Relaxed structures from a DFT study of Ga on Al's site at the prismatic stacking fault on (11-20) in AlN (P63mc)

They can include metastable forms and reference structures, such as a clean host or a free molecule. Learned potentials proposed many of the starting structures, and made any amorphous part.

A guest at one site (Al119GaN120), relaxed in r2SCAN:
240
Lattice="9.9579 0 0 0 10.7633 0 -2.4895 0 23.4933" pbc="T T T"
Ga 0.002 0.897 0.718
N 3.086 0.898 0.718
Al 4.988 0.897 0.718
N 8.008 0.898 0.718
N 0.597 4.484 0.718
Al 2.498 4.485 0.718
N 5.578 4.485 0.718
Al 7.478 4.485 0.718
Al 0.01 6.278 0.718
N 3.088 6.28 0.718
Al 4.988 6.279 0.718
N 8.068 6.279 0.718
N 0.615 9.821 0.718
Al 2.508 9.862 0.718
N 5.568 9.862 0.718
Al 7.465 9.859 0.718
N 0.615 1.816 2.312
Al 2.508 1.797 2.276
N 5.568 1.796 2.276
Al 7.465 1.798 2.279
Al 0.008 3.596 2.277
N 3.09 3.593 2.273
Al 4.987 3.591 2.273
N 8.066 3.588 2.273
N 0.599 7.17 2.275
Al 2.499 7.175 2.273
N 5.578 7.174 2.273
Al 7.478 7.175 2.272
Al 0.008 8.961 2.277
N 3.09 8.968 2.276
Al 4.987 8.967 2.275
N 8.066 8.97 2.272
Al 0.008 0.896 3.836
N 3.09 0.897 3.83
Al 4.987 0.895 3.83
N 8.066 0.899 3.826
N 0.599 4.487 3.831
Al 2.499 4.487 3.827
N 5.578 4.484 3.827
Al 7.478 4.487 3.828
Al 0.009 6.278 3.83
N 3.089 6.28 3.827
Al 4.988 6.278 3.827
N 8.067 6.28 3.827
N 0.597 9.865 3.826
Al 2.498 9.867 3.827
N 5.578 9.865 3.827
Al 7.478 9.868 3.826
N 0.599 1.791 5.388
Al 2.499 1.796 5.382
N 5.578 1.792 5.383
Al 7.478 1.797 5.382
Al 0.01 3.586 5.382
N 3.088 3.591 5.382
Al 4.988 3.586 5.38
N 8.067 3.591 5.382
N 0.599 7.174 5.383
Al 2.499 7.179 5.38
N 5.578 7.173 5.382
Al 7.478 7.179 5.38
Al 0.01 8.968 5.381
N 3.088 8.973 5.382
Al 4.988 8.967 5.38
N 8.067 8.973 5.381
Al 0.008 0.887 6.935
N 3.089 0.905 6.935
Al 4.987 0.887 6.932
N 8.067 0.905 6.935
N 0.599 4.478 6.935
Al 2.497 4.495 6.931
N 5.578 4.477 6.934
Al 7.476 4.495 6.931
Al 0.008 6.269 6.932
N 3.088 6.287 6.934
Al 4.987 6.269 6.931
N 8.067 6.287 6.934
N 0.599 9.859 6.935
Al 2.497 9.877 6.932
N 5.578 9.859 6.934
Al 7.476 9.876 6.931
N 0.607 1.786 8.486
Al 2.499 1.816 8.491
N 5.586 1.785 8.484
Al 7.478 1.816 8.49
Al 0.01 3.567 8.491
N 3.096 3.597 8.484
Al 4.988 3.567 8.49
N 8.075 3.597 8.484
N 0.607 7.167 8.484
Al 2.499 7.197 8.49
N 5.586 7.167 8.484
Al 7.478 7.197 8.49
Al 0.009 8.948 8.49
Al 4.988 8.948 8.49
N 3.096 8.979 8.484
N 8.075 8.979 8.484
Al 0.016 0.894 10.011
Al 4.995 0.894 10.01
N 3.099 0.96 10.011
N 8.078 0.96 10.011
N 0.609 4.422 10.011
N 5.588 4.422 10.011
Al 2.506 4.488 10.01
Al 7.485 4.488 10.009
Al 0.016 6.276 10.01
N 3.099 6.342 10.011
Al 4.995 6.276 10.009
N 8.078 6.342 10.01
N 0.609 9.803 10.011
N 5.588 9.803 10.011
Al 2.506 9.87 10.01
Al 7.485 9.87 10.009
Al 2.506 0.894 11.814
Al 7.484 0.894 11.814
N 0.61 0.96 11.814
N 5.588 0.96 11.813
N 3.099 4.422 11.813
N 8.078 4.422 11.813
Al 0.016 4.488 11.814
Al 4.995 4.488 11.814
N 0.61 6.342 11.813
Al 2.506 6.276 11.814
N 5.588 6.342 11.813
Al 7.485 6.276 11.814
N 3.099 9.803 11.813
N 8.078 9.803 11.813
Al 0.016 9.87 11.814
Al 4.995 9.87 11.814
Al 0.009 1.816 13.334
N 3.096 1.785 13.34
Al 4.988 1.816 13.333
N 8.075 1.786 13.339
N 0.607 3.597 13.34
Al 2.499 3.567 13.334
N 5.586 3.597 13.34
Al 7.478 3.567 13.333
Al 0.009 7.197 13.334
N 3.096 7.167 13.34
Al 4.988 7.197 13.334
N 8.075 7.167 13.34
Al 2.499 8.948 13.334
Al 7.478 8.948 13.333
N 0.607 8.979 13.34
N 5.586 8.979 13.34
N 0.599 0.905 14.889
Al 2.497 0.887 14.892
N 5.578 0.905 14.889
Al 7.476 0.887 14.891
Al 0.008 4.495 14.892
N 3.088 4.477 14.889
Al 4.987 4.495 14.892
N 8.067 4.477 14.889
N 0.599 6.287 14.889
Al 2.497 6.269 14.892
N 5.578 6.287 14.889
Al 7.476 6.269 14.892
Al 0.008 9.877 14.892
N 3.088 9.859 14.889
Al 4.987 9.877 14.892
N 8.067 9.859 14.889
Al 0.01 1.797 16.442
N 3.088 1.792 16.441
Al 4.988 1.797 16.442
N 8.067 1.792 16.439
N 0.599 3.591 16.441
Al 2.499 3.586 16.443
N 5.578 3.591 16.441
Al 7.478 3.586 16.442
Al 0.01 7.178 16.443
N 3.088 7.173 16.442
Al 4.988 7.178 16.443
N 8.067 7.173 16.441
N 0.599 8.972 16.441
Al 2.499 8.967 16.443
N 5.578 8.972 16.442
Al 7.478 8.967 16.442
N 0.599 0.898 17.995
Al 2.499 0.896 17.995
N 5.578 0.898 17.995
Al 7.477 0.896 17.992
N -1.891 4.485 17.995
Al 0.009 4.486 17.996
N 3.088 4.484 17.996
Al 4.988 4.486 17.996
N 0.599 6.28 17.996
Al 2.499 6.278 17.996
N 5.578 6.28 17.996
Al 7.478 6.278 17.995
N -1.891 9.866 17.995
Al 0.009 9.868 17.996
N 3.088 9.866 17.996
Al 4.988 9.868 17.996
N -1.891 1.794 19.542
Al 0.009 1.794 19.548
N 3.089 1.794 19.548
Al 4.988 1.795 19.548
N 0.599 3.588 19.549
Al 2.499 3.588 19.55
N 5.578 3.588 19.549
Al 7.478 3.588 19.548
N -1.891 7.177 19.548
Al 0.009 7.177 19.549
N 3.088 7.176 19.549
Al 4.988 7.177 19.55
N 0.598 8.97 19.549
Al 2.498 8.97 19.55
N 5.578 8.971 19.55
Al 7.478 8.97 19.548
N 0.601 0.896 21.099
Al 2.498 0.896 21.1
N 5.576 0.898 21.103
Al 7.476 0.897 21.093
N -1.891 4.488 21.099
Al 0.009 4.486 21.103
N 3.089 4.485 21.102
Al 4.988 4.486 21.102
N 0.599 6.279 21.102
Al 2.499 6.279 21.103
N 5.577 6.28 21.103
Al 7.477 6.279 21.1
N -1.892 9.866 21.103
Al 0.009 9.867 21.103
N 3.089 9.866 21.103
Al 4.988 9.867 21.104
N -1.874 1.816 22.618
Al 0.019 1.797 22.653
N 3.079 1.796 22.654
Al 4.975 1.798 22.651
N 0.601 3.593 22.657
Al 2.498 3.592 22.657
N 5.577 3.588 22.657
Al 7.477 3.596 22.652
N -1.891 7.17 22.654
Al 0.009 7.175 22.656
N 3.089 7.174 22.657
Al 4.988 7.174 22.657
N 0.601 8.967 22.654
Al 2.498 8.967 22.655
N 5.576 8.969 22.658
Al 7.476 8.962 22.652

A guest at one site (Al119GaN120), relaxed in r2SCAN:
240
Lattice="9.9579 0 0 0 10.7633 0 -2.4895 0 23.4933" pbc="T T T"
Al 0.009 0.895 0.722
N 3.088 0.897 0.718
Al 4.988 0.889 0.724
N 8.07 0.895 0.723
N 0.59 4.487 0.723
Al 2.486 4.489 0.726
Al 7.488 4.488 0.723
Al 0.009 6.282 0.72
N 3.087 6.279 0.72
Al 4.988 6.287 0.724
N 8.07 6.284 0.72
N 0.6 9.865 0.719
Al 2.499 9.865 0.719
N 5.578 9.861 0.722
Al 7.478 9.866 0.72
N 5.595 4.507 0.758
N 0.6 1.793 2.274
Al 2.499 1.795 2.273
N 5.577 1.794 2.274
Al 7.478 1.794 2.273
Al 0.009 3.587 2.276
N 3.088 3.589 2.273
Al 4.988 3.588 2.283
N 8.07 3.587 2.277
N 0.6 7.176 2.274
Al 2.499 7.177 2.274
N 5.578 7.179 2.278
Al 7.478 7.177 2.274
Al 0.01 8.969 2.274
N 3.088 8.97 2.274
Al 4.988 8.97 2.277
N 8.068 8.97 2.275
Al 0.01 0.896 3.827
N 3.089 0.899 3.827
Al 4.989 0.897 3.828
N 8.067 0.898 3.827
N 0.6 4.484 3.828
Al 2.499 4.486 3.829
N 5.578 4.484 3.834
Al 7.478 4.486 3.829
Al 0.01 6.278 3.827
N 3.089 6.28 3.827
Al 4.989 6.278 3.829
N 8.068 6.28 3.827
N 0.599 9.866 3.827
Al 2.499 9.868 3.827
N 5.578 9.867 3.829
Al 7.478 9.868 3.827
N 0.599 1.791 5.382
Al 2.499 1.797 5.38
N 5.578 1.792 5.383
Al 7.479 1.797 5.381
Al 0.01 3.586 5.381
N 3.089 3.591 5.383
Al 4.989 3.586 5.384
N 8.068 3.591 5.383
N 0.599 7.173 5.382
Al 2.499 7.178 5.381
N 5.578 7.174 5.383
Al 7.478 7.178 5.381
Al 0.01 8.967 5.38
N 3.089 8.973 5.382
Al 4.989 8.968 5.381
N 8.068 8.972 5.382
Al 0.008 0.887 6.931
N 3.089 0.905 6.934
Al 4.987 0.887 6.932
N 8.068 0.905 6.934
N 0.599 4.477 6.935
Al 2.498 4.495 6.932
N 5.578 4.477 6.937
Al 7.477 4.495 6.932
Al 0.008 6.269 6.931
N 3.089 6.287 6.934
Al 4.987 6.269 6.932
N 8.068 6.287 6.934
N 0.599 9.859 6.934
Al 2.498 9.877 6.931
N 5.578 9.859 6.935
Al 7.477 9.876 6.931
N 0.607 1.785 8.484
Al 2.499 1.816 8.49
N 5.586 1.785 8.484
Al 7.478 1.816 8.49
Al 0.01 3.566 8.49
N 3.097 3.597 8.484
Al 4.989 3.566 8.491
N 8.076 3.597 8.484
N 0.607 7.167 8.484
Al 2.499 7.198 8.49
N 5.586 7.167 8.484
Al 7.478 7.198 8.49
Al 0.01 8.948 8.49
Al 4.989 8.948 8.49
N 3.097 8.979 8.484
N 8.076 8.979 8.484
Al 0.017 0.894 10.009
Al 4.996 0.894 10.01
N 3.099 0.96 10.01
N 8.078 0.96 10.011
N 0.61 4.422 10.011
N 5.589 4.422 10.011
Al 2.506 4.488 10.009
Al 7.485 4.488 10.01
Al 0.017 6.276 10.009
N 3.099 6.342 10.01
Al 4.996 6.276 10.01
N 8.078 6.342 10.011
N 0.61 9.804 10.011
N 5.589 9.803 10.011
Al 2.506 9.87 10.009
Al 7.485 9.87 10.01
Al 2.506 0.894 11.814
Al 7.485 0.894 11.814
N 0.61 0.96 11.813
N 5.589 0.96 11.813
N 3.099 4.422 11.812
N 8.078 4.422 11.813
Al 0.017 4.489 11.814
Al 4.996 4.489 11.814
N 0.61 6.342 11.813
Al 2.506 6.276 11.814
N 5.589 6.342 11.813
Al 7.485 6.276 11.814
N 3.099 9.804 11.813
N 8.078 9.804 11.813
Al 0.017 9.87 11.814
Al 4.996 9.87 11.814
Al 0.01 1.816 13.334
N 3.097 1.785 13.339
Al 4.989 1.816 13.333
N 8.076 1.785 13.34
N 0.607 3.597 13.339
Al 2.499 3.567 13.332
N 5.586 3.597 13.339
Al 7.478 3.567 13.333
Al 0.01 7.198 13.334
N 3.097 7.167 13.339
Al 4.989 7.198 13.334
N 8.076 7.167 13.34
Al 2.499 8.948 13.333
Al 7.478 8.948 13.334
N 0.607 8.979 13.34
N 5.586 8.979 13.34
N 0.599 0.905 14.889
Al 2.498 0.887 14.892
N 5.578 0.905 14.889
Al 7.477 0.888 14.892
Al 0.008 4.495 14.892
N 3.089 4.478 14.887
Al 4.987 4.495 14.891
N 8.068 4.477 14.889
N 0.599 6.287 14.889
Al 2.498 6.269 14.891
N 5.578 6.287 14.889
Al 7.477 6.269 14.892
Al 0.008 9.877 14.892
N 3.089 9.859 14.889
Al 4.987 9.877 14.892
N 8.068 9.859 14.89
Al 0.01 1.797 16.443
N 3.089 1.792 16.441
Al 4.989 1.797 16.443
N 8.068 1.792 16.442
N 0.599 3.591 16.441
Al 2.499 3.586 16.439
N 5.579 3.591 16.44
Al 7.478 3.586 16.442
Al 0.01 7.179 16.443
N 3.089 7.174 16.44
Al 4.989 7.178 16.443
N 8.068 7.173 16.442
N 0.599 8.973 16.442
Al 2.5 8.968 16.442
N 5.578 8.973 16.442
Al 7.478 8.967 16.443
N 0.599 0.899 17.997
Al 2.499 0.897 17.995
N 5.578 0.899 17.996
Al 7.478 0.896 17.996
N -1.89 4.484 17.995
Al 0.01 4.486 17.995
N 3.089 4.484 17.99
Al 4.988 4.486 17.995
N 0.599 6.28 17.996
Al 2.5 6.278 17.994
N 5.578 6.28 17.996
Al 7.478 6.278 17.996
N -1.89 9.866 17.996
Al 0.009 9.868 17.996
N 3.089 9.867 17.995
Al 4.989 9.868 17.996
N -1.89 1.793 19.55
N 3.087 1.794 19.55
Al 4.988 1.794 19.55
N 0.598 3.589 19.55
Al 2.498 3.588 19.54
N 5.58 3.587 19.546
Al 7.477 3.587 19.547
N -1.89 7.176 19.549
Al 0.01 7.177 19.549
N 3.089 7.179 19.545
Al 4.988 7.177 19.549
N 0.599 8.971 19.549
Al 2.499 8.97 19.547
N 5.579 8.97 19.549
Al 7.478 8.97 19.55
Al 0.01 1.795 19.551
N 0.598 0.897 21.105
Al 2.498 0.889 21.099
N 5.58 0.895 21.101
Al 7.477 0.895 21.102
N -1.9 4.487 21.1
Al -0.003 4.489 21.097
N 3.105 4.507 21.065
Al 4.998 4.488 21.1
N 0.598 6.279 21.104
Al 2.498 6.287 21.099
N 5.58 6.284 21.104
Al 7.477 6.282 21.103
N -1.89 9.865 21.104
Al 0.01 9.865 21.104
N 3.088 9.861 21.101
Al 4.989 9.866 21.103
N 3.105 1.749 22.658
N -1.9 1.789 22.658
Al -0.003 1.786 22.658
Al 4.998 1.789 22.658
N 0.54 3.588 22.658
Ga 2.491 3.588 22.658
N 5.576 3.588 22.658
Al 7.478 3.588 22.658
N -1.89 7.176 22.658
Al 0.01 7.175 22.658
N 3.087 7.175 22.658
Al 4.988 7.176 22.658
N 0.6 8.969 22.658
Al 2.5 8.969 22.658
N 5.578 8.971 22.658
Al 7.478 8.97 22.658
